Relaxed point defects in AlSiCN (P3m1)

Each is one defect in a periodic cell, named by the atoms that it adds and removes. Nearby atoms may have rearranged, and its site needn't be the most stable one. Unless it was free, the lattice is the bulk crystal's, which may come from another functional.

One interstitial S atom (Al16C16N16SSi16, charge -2), loosely relaxed in r2SCAN:
65
Lattice="7.7269 2.6767 -5.0218 -1.5454 8.03 -5.0218 7.7269 2.6767 5.0218" pbc="T T T"
Si 7.707 9.789 -7.751
Si 4.627 9.823 -7.607
C 7.698 8.057 -7.051
C 6.182 10.702 -7.115
C 4.661 8.049 -7.036
Al 4.728 8.053 -5.068
Al 7.731 8.116 -5.061
Al 13.808 13.338 -5.058
Al 6.119 5.351 -5.045
Al 9.205 5.422 -4.806
Al 1.58 7.939 -4.826
N 7.586 4.382 -4.488
N -0.148 7.043 -4.52
N 3.301 7.03 -4.527
N 9.291 7.338 -4.491
N 4.626 4.404 -4.378
N 6.244 7.136 -4.394
N 4.727 9.821 -4.387
N 12.287 12.453 -4.393
N 10.859 9.829 -4.301
Al 9.279 10.81 -4.276
N 7.679 9.791 -4.227
Si 10.791 4.43 -2.772
C 1.589 7.903 -2.772
Si 7.689 4.459 -2.701
C 9.198 5.423 -2.695
Si 3.149 7.088 -2.722
Si 9.253 7.183 -2.694
Si 4.655 4.437 -2.567
Si 6.204 7.128 -2.595
Si 12.346 7.131 -2.588
Si 4.644 9.807 -2.599
Si 13.898 9.816 -2.585
Si 1.538 4.502 -2.489
Si 10.867 9.78 -2.475
Si 7.668 9.78 -2.449
Si 3.144 1.852 -2.123
C 12.35 5.335 -2.088
C 3.125 5.356 -2.028
C 6.186 5.359 -2.034
C 4.642 8.014 -2.042
C 7.727 7.993 -1.995
C 10.801 7.987 -2.016
C 13.849 8.053 -1.989
C 1.475 2.72 -1.883
C 4.76 2.739 -1.861
C 9.276 10.656 -1.944
S 10.018 3.9 -0.889
Al 7.847 2.753 -0.062
Al 4.743 2.724 0.048
Al 6.192 5.349 -0.022
Al 12.265 5.282 -0.008
Al 3.118 5.43 -0.048
Al 4.617 8.023 -0.028
Al 7.713 7.958 -0.035
Al 10.837 7.953 -0.041
N 3.167 1.828 0.398
N 4.636 4.511 0.645
Al 9.343 5.302 0.573
N 6.162 7.115 0.632
N 9.271 7.155 0.698
N 7.659 4.479 0.763
N 10.97 4.616 1.204
Si 7.668 4.461 2.564
C 7.684 2.672 3.045

One interstitial S atom (Al16C16N16SSi16), loosely relaxed in r2SCAN:
65
Lattice="7.7269 2.6767 -5.0218 -1.5454 8.03 -5.0218 7.7269 2.6767 5.0218" pbc="T T T"
Si 7.63 9.781 -7.748
Si 4.587 9.828 -7.613
C 7.689 8.023 -7.096
C 4.661 8.063 -6.998
S 8.699 10.517 -6.026
Al 7.734 8.11 -5.052
Al 6.229 10.715 -5.067
Al 6.169 5.381 -5.038
Al 9.219 5.424 -5.036
Al 1.523 8.047 -4.973
Al 4.683 8.068 -5.032
Al 10.8 8.087 -5.027
Al 12.333 10.703 -5.035
N -0.09 7.104 -4.509
N 3.143 7.121 -4.493
N 4.646 4.466 -4.377
N 7.709 4.492 -4.385
N 6.201 7.152 -4.379
N 9.258 7.198 -4.377
N 4.634 9.845 -4.38
N 12.301 12.479 -4.392
N 10.908 9.789 -4.22
N 7.574 9.755 -4.123
Al 9.304 10.733 -4.083
Si 10.816 4.561 -2.73
Si 3.155 7.13 -2.705
Si 1.517 4.482 -2.591
Si 4.639 4.484 -2.573
Si 7.702 4.471 -2.592
Si 6.188 7.14 -2.575
Si 12.351 7.145 -2.574
Si 9.253 7.155 -2.568
C 1.598 8.092 -2.575
Si 4.616 9.834 -2.581
Si 13.888 9.81 -2.592
Si 3.07 1.929 -2.438
Si 7.6 9.771 -2.395
Si 10.912 9.767 -2.441
C 7.657 2.683 -2.098
C 1.485 2.726 -1.974
C 4.646 2.727 -1.969
C 3.074 5.39 -2.031
C 6.172 5.369 -2.011
C 9.272 5.351 -2.045
C 12.333 5.359 -2.029
C 4.628 8.038 -2.03
C 10.808 7.997 -1.973
C 13.88 8.042 -2.017
C 9.26 10.726 -2.031
C 7.714 7.989 -1.947
Al 4.666 2.731 -0.016
Al 9.296 5.309 -0.02
Al 6.175 5.356 -0.01
Al 12.325 5.354 -0.009
Al 15.37 5.383 0.01
Al 7.703 7.973 0.001
Al 10.819 7.994 -0.008
N 3.076 1.884 0.51
N 4.623 4.491 0.646
N 7.727 4.462 0.64
N 6.147 7.129 0.633
N 9.269 7.126 0.637
N 10.829 4.587 0.817
Si 7.701 4.475 2.456
C 7.652 2.719 3.08

One interstitial S atom (Al16C16N16SSi16, charge +2), loosely relaxed in r2SCAN:
65
Lattice="7.7269 2.6767 -5.0218 -1.5454 8.03 -5.0218 7.7269 2.6767 5.0218" pbc="T T T"
Si 7.626 9.751 -7.759
Si 4.596 9.793 -7.617
C 9.176 10.735 -7.416
C 6.134 10.659 -7.113
C 4.639 8.023 -7.014
C 7.709 8.055 -7.021
Al 1.532 7.996 -5.058
Al 6.245 10.707 -5.084
Al 3.103 5.356 -5.004
Al 6.164 5.371 -5.033
Al 4.654 8.048 -5.023
Al 7.734 8.04 -5.008
Al 10.816 8.039 -5.007
N -0.057 7.098 -4.507
N 4.641 4.476 -4.371
N 7.707 4.451 -4.424
N 6.188 7.143 -4.378
N 3.088 7.15 -4.388
N 4.688 9.826 -4.386
N 12.32 12.476 -4.399
N 9.279 7.105 -4.334
N 7.718 9.779 -4.296
N 10.836 9.804 -4.331
Al 9.288 10.796 -4.25
Si 10.975 4.537 -2.889
Si 7.649 4.398 -2.648
Si 4.644 4.479 -2.566
Si 3.123 7.147 -2.583
Si 6.183 7.118 -2.582
Si 12.388 7.154 -2.579
Si 4.669 9.811 -2.595
Si 13.904 9.81 -2.565
Si 1.534 4.539 -2.523
Si 9.304 7.126 -2.532
Si 7.678 9.756 -2.5
Si 10.882 9.765 -2.508
Si 3.144 1.891 -2.352
C 9.33 5.162 -2.117
C 12.39 5.359 -2.065
C 9.279 10.704 -2.067
C 1.504 2.718 -2.03
C 3.088 5.383 -1.984
C 6.192 5.353 -2.018
C 4.641 8.036 -2.013
C 7.74 7.964 -1.992
C 10.831 7.993 -1.974
C 13.903 8.036 -1.995
C 6.173 10.697 -1.991
C 4.702 2.733 -1.946
S 9.969 3.703 -1.161
Al 1.498 2.697 -0.047
Al 4.751 2.743 -0.031
Al 15.396 5.338 -0.029
Al 6.188 5.365 -0.016
Al 12.353 5.372 -0.019
Al 4.626 8.025 -0.012
Al 7.7 7.986 -0.03
N 3.134 1.833 0.423
Al 9.286 5.391 0.539
N 7.704 4.449 0.671
N 4.645 4.493 0.651
N 6.173 7.133 0.652
N 9.265 7.207 0.683
N 10.921 4.629 0.939
Si 7.682 4.437 2.488

One interstitial S atom (Al16C16N16SSi16, charge +4), loosely relaxed in r2SCAN:
65
Lattice="7.7269 2.6767 -5.0218 -1.5454 8.03 -5.0218 7.7269 2.6767 5.0218" pbc="T T T"
Si 7.725 9.647 -7.746
Si 4.57 9.772 -7.592
C 4.653 8.034 -7.003
C 7.724 8 -7.02
C 9.147 10.776 -7.025
Al 6.134 5.38 -5.059
Al 1.563 8.021 -5.069
Al 3.086 5.356 -5.007
Al 4.631 8.033 -5.007
Al 7.716 8.002 -5.012
Al 10.831 8.016 -4.999
Al 12.381 10.702 -4.998
Al 6.16 10.684 -4.765
Al 9.317 10.681 -4.778
N 4.627 4.474 -4.367
N 7.711 4.471 -4.44
N 0.001 7.121 -4.44
N 6.165 7.139 -4.367
N 4.606 9.798 -4.353
N 9.275 7.102 -4.341
N 3.066 7.151 -4.331
N 7.74 9.756 -4.336
N 10.861 9.789 -4.344
N 12.395 12.507 -4.341
Si 7.581 4.546 -2.726
Si 10.959 4.545 -2.72
Si 1.551 4.466 -2.552
Si 4.616 4.475 -2.575
Si 3.162 7.095 -2.56
Si 6.158 7.148 -2.575
Si 9.274 7.218 -2.572
Si 12.378 7.151 -2.573
Si 4.632 9.806 -2.551
Si 13.903 9.795 -2.574
Si 7.738 9.786 -2.531
Si 10.844 9.799 -2.542
C 1.555 2.68 -2.033
C 4.661 2.7 -1.997
C 7.848 2.741 -2.004
C 9.274 5.215 -1.998
C 3.07 5.361 -1.973
C 6.149 5.372 -2.007
C 12.386 5.37 -1.998
C 4.617 8.043 -1.973
C 7.718 7.995 -1.995
C 10.822 8.011 -1.981
C 13.899 8.036 -2.002
C 6.183 10.696 -2.038
C 9.287 10.698 -2.03
S 9.272 3.561 -1.348
Al 1.547 2.687 -0.052
Al 6.173 10.7 -0.054
Al 4.671 2.704 -0.029
Al 6.165 5.362 0.007
Al 12.382 5.376 0.011
Al 7.72 7.984 -0.027
Al 9.281 5.384 0.237
N 3.105 1.791 0.586
N 4.64 4.454 0.653
N 7.691 4.484 0.68
N 10.873 4.479 0.684
N 6.188 7.137 0.653
N 9.272 7.169 0.669
Si 7.709 4.474 2.487
Si 10.845 4.466 2.488

One interstitial S atom (Al16C16N16SSi16, charge -1, atomic moments summing to 0.2 μB), loosely relaxed in r2SCAN:
65
Lattice="7.7269 2.6767 -5.0218 -1.5454 8.03 -5.0218 7.7269 2.6767 5.0218" pbc="T T T"
Si 7.608 9.766 -7.751
Si 4.595 9.82 -7.612
C 7.685 8.019 -7.095
C 4.66 8.062 -6.999
S 8.724 10.506 -6.041
Al 7.737 8.111 -5.058
Al 6.229 10.717 -5.067
Al 6.168 5.381 -5.038
Al 9.218 5.426 -5.034
Al 1.524 8.043 -4.96
Al 4.684 8.067 -5.035
Al 10.794 8.088 -5.029
Al 12.33 10.704 -5.036
N -0.095 7.101 -4.512
N 3.151 7.117 -4.495
N 4.644 4.461 -4.381
N 7.708 4.489 -4.376
N 6.203 7.154 -4.382
N 9.254 7.197 -4.372
N 4.634 9.845 -4.374
N 12.297 12.478 -4.388
N 10.905 9.788 -4.213
N 7.577 9.755 -4.129
Al 9.297 10.738 -4.086
Si 10.821 4.583 -2.733
Si 3.175 7.122 -2.71
Si 1.517 4.487 -2.574
Si 4.637 4.502 -2.576
Si 7.705 4.47 -2.572
Si 6.177 7.134 -2.579
Si 9.264 7.144 -2.569
Si 12.342 7.139 -2.58
C 1.607 8.096 -2.592
Si 4.617 9.839 -2.566
Si 13.886 9.821 -2.596
Si 3.064 1.925 -2.44
Si 7.605 9.778 -2.398
Si 10.907 9.77 -2.429
C 7.657 2.68 -2.093
C 1.484 2.727 -1.972
C 4.646 2.73 -1.974
C 3.073 5.392 -2.029
C 6.174 5.369 -2.009
C 9.273 5.35 -2.042
C 12.341 5.362 -2.024
C 4.633 8.046 -2.027
C 7.714 7.987 -1.954
C 10.808 7.996 -1.974
C 13.879 8.042 -2.019
C 9.258 10.73 -2.03
Al 4.665 2.732 -0.019
Al 9.29 5.309 -0.021
Al 6.176 5.352 -0.014
Al 12.324 5.351 -0.012
Al 15.366 5.379 0.009
Al 7.7 7.973 -0.004
Al 10.818 7.993 -0.009
N 3.075 1.886 0.507
N 4.621 4.491 0.642
N 7.725 4.463 0.647
N 6.145 7.125 0.629
N 9.266 7.127 0.644
N 10.825 4.59 0.814
Si 7.708 4.472 2.458
C 7.657 2.721 3.079

One interstitial S atom (Al16C16N16SSi16, charge +1, atomic moments summing to 0.7 μB), loosely relaxed in r2SCAN:
65
Lattice="7.7269 2.6767 -5.0218 -1.5454 8.03 -5.0218 7.7269 2.6767 5.0218" pbc="T T T"
Si 7.61 9.77 -7.782
Si 4.597 9.819 -7.606
C 7.719 8.071 -7.054
C 4.664 8.056 -6.992
S 8.696 11.004 -6.002
Al 6.162 5.365 -5.036
Al 9.211 5.411 -5.037
Al 1.529 8.04 -5.026
Al 4.665 8.054 -5.021
Al 7.712 8.059 -5.022
Al 10.815 8.05 -5.026
Al 6.204 10.71 -5.048
Al 12.345 10.697 -5.027
N -0.073 7.11 -4.521
N 3.112 7.126 -4.46
N 4.637 4.461 -4.374
N 7.703 4.476 -4.387
N 6.182 7.136 -4.374
N 9.26 7.186 -4.384
N 4.635 9.831 -4.378
N 12.314 12.476 -4.386
N 7.614 9.745 -4.19
N 10.912 9.76 -4.244
Al 9.33 10.673 -4.07
Si 10.8 4.584 -2.76
Si 3.15 7.106 -2.671
Si 1.526 4.48 -2.581
Si 4.64 4.475 -2.571
Si 7.699 4.477 -2.596
Si 6.173 7.127 -2.57
Si 12.357 7.141 -2.571
Si 9.25 7.166 -2.581
Si 4.61 9.823 -2.581
Si 13.902 9.82 -2.572
C 1.543 8.039 -2.522
Si 3.071 1.914 -2.435
Si 7.604 9.766 -2.431
Si 10.929 9.75 -2.448
C 7.688 2.675 -2.076
C 9.258 5.38 -2.072
C 1.485 2.72 -1.973
C 4.654 2.717 -1.972
C 12.324 5.341 -2.031
C 3.078 5.372 -2.019
C 6.169 5.36 -2.003
C 4.616 8.033 -2.02
C 7.703 7.992 -1.97
C 10.81 7.992 -1.97
C 13.89 8.042 -2.013
C 9.266 10.71 -2.046
Al 4.674 2.722 -0.02
Al 9.284 5.326 -0.027
Al 6.176 5.356 -0.001
Al 12.33 5.351 -0.002
Al 15.372 5.379 -0.013
Al 7.709 7.973 -0.019
Al 10.81 7.992 0.001
N 3.078 1.862 0.5
N 7.727 4.461 0.637
N 9.258 7.128 0.644
N 4.63 4.475 0.651
N 6.168 7.136 0.651
N 10.824 4.586 0.826
Si 7.706 4.473 2.449
C 7.659 2.707 3.052

One interstitial S atom (Al16C16N16SSi16, charge +3, atomic moments summing to 0.7 μB), loosely relaxed in r2SCAN:
65
Lattice="7.7269 2.6767 -5.0218 -1.5454 8.03 -5.0218 7.7269 2.6767 5.0218" pbc="T T T"
Si 7.634 9.757 -7.711
Si 4.601 9.785 -7.618
C 9.177 10.824 -7.226
C 6.135 10.679 -7.103
C 4.644 8.023 -7.004
C 7.717 8.055 -7.013
Al 1.55 7.993 -5.091
Al 3.101 5.359 -5.002
Al 6.155 5.378 -5.042
Al 4.647 8.044 -5.01
Al 7.726 8.027 -5.009
Al 10.829 8.019 -5.006
Al 6.206 10.705 -5.049
N -0.008 7.122 -4.451
N 4.637 4.474 -4.374
N 7.71 4.458 -4.448
N 6.182 7.142 -4.373
N 3.07 7.16 -4.35
N 4.67 9.823 -4.383
N 12.349 12.475 -4.393
N 9.278 7.102 -4.349
N 7.71 9.779 -4.323
N 10.875 9.775 -4.33
Al 9.313 10.703 -4.315
Si 10.981 4.554 -2.892
Si 7.619 4.414 -2.687
Si 4.638 4.482 -2.575
Si 6.179 7.126 -2.58
Si 3.131 7.15 -2.55
Si 12.387 7.152 -2.582
Si 4.664 9.811 -2.588
Si 13.908 9.811 -2.565
Si 1.542 4.552 -2.519
Si 9.29 7.151 -2.548
Si 7.678 9.761 -2.517
Si 10.896 9.755 -2.513
Si 3.158 1.835 -2.407
C 9.327 5.201 -2.184
C 1.529 2.702 -2.083
C 12.386 5.359 -2.06
C 9.286 10.684 -2.087
C 4.683 2.72 -1.986
C 3.09 5.389 -1.976
C 6.187 5.357 -2.02
C 4.641 8.041 -2.004
C 7.733 7.982 -1.992
C 10.829 7.989 -1.973
C 13.901 8.04 -1.996
C 6.177 10.692 -1.988
S 9.744 3.822 -1.172
Al 1.513 2.692 -0.07
Al 4.739 2.733 -0.052
Al 6.191 5.37 -0.013
Al 12.393 5.379 -0.03
Al 4.647 8.022 -0.008
Al 7.719 7.996 -0.018
Al 6.152 10.686 -0.022
N 3.137 1.811 0.425
N 4.653 4.475 0.645
N 7.692 4.449 0.684
Al 9.286 5.385 0.672
N 6.19 7.139 0.655
N 9.277 7.202 0.689
N 10.947 4.54 0.826
Si 7.667 4.429 2.495
